Relaxed crystal structures

GdYH2O2 (P-4m2), relaxed in r2SCAN:
{"group": "P-4m2", "cell": {"a": 3.763, "c": 5.323}, "sites": [["Gd", "1a", 0, 0, 0], ["Y", "1c", 0.5, 0.5, 0.5], ["O", "2g", 0, 0.5, 0.2555], ["H", "2g", 0, 0.5, 0.7501]]}

GdYCu2O4 (P-3m1), relaxed in r2SCAN:
{"group": "P-3m1", "cell": {"a": 3.572, "c": 11.332}, "sites": [["Gd", "1a", 0, 0, 0], ["Y", "1b", 0, 0, 0.5], ["Cu", "2d", "1/3", "2/3", 0.2519], ["O", "2d", "1/3", "2/3", 0.0926], ["O", "2d", "1/3", "2/3", 0.4113]]}

GdYH2O2 (I-42d), relaxed in r2SCAN:
{"group": "I-42d", "cell": {"a": 5.322, "c": 10.641}, "sites": [["Gd", "4a", 0, 0, 0], ["Y", "4b", 0, 0, 0.5], ["O", "8d", 0.2553, 0.25, 0.125], ["H", "8d", 0.7491, 0.25, 0.125]]}

Gd2YH3O3 (Imm2), relaxed in r2SCAN:
{"group": "Imm2", "cell": {"a": 3.774, "b": 11.32, "c": 5.338}, "sites": [["Y", "2a", 0, 0, 0], ["Gd", "4d", 0, 0.3339, 0.0003], ["O", "2b", 0, 0.5, 0.7449], ["O", "4d", 0, 0.165, 0.753], ["H", "2b", 0, 0.5, 0.2513], ["H", "4d", 0, 0.1657, 0.2499]]}

GdYH2O2 (Pmc21), relaxed in r2SCAN:
{"group": "Pmc2_1", "cell": {"a": 3.788, "b": 5.361, "c": 7.577}, "sites": [["Gd", "2a", 0, 0.0286, 0.365], ["Y", "2b", 0.5, 0.5267, 0.1173], ["O", "2a", 0, 0.7542, 0.1351], ["O", "2b", 0.5, 0.2664, 0.349], ["H", "2a", 0, 0.2599, 0.0944], ["H", "2b", 0.5, 0.7623, 0.3901]]}

GdYH2O2 (P4/nmm), relaxed in r2SCAN:
{"group": "P4/nmm", "origin": 2, "cell": {"a": 7.584, "c": 5.349}, "sites": [["Y", "2a", 0.75, 0.25, 0], ["Y", "2c", 0.25, 0.25, 0.0508], ["Gd", "4e", 0, 0, 0.5], ["O", "8i", 0.25, 0.9848, 0.2514], ["H", "8i", 0.25, 0.0219, 0.7543]]}
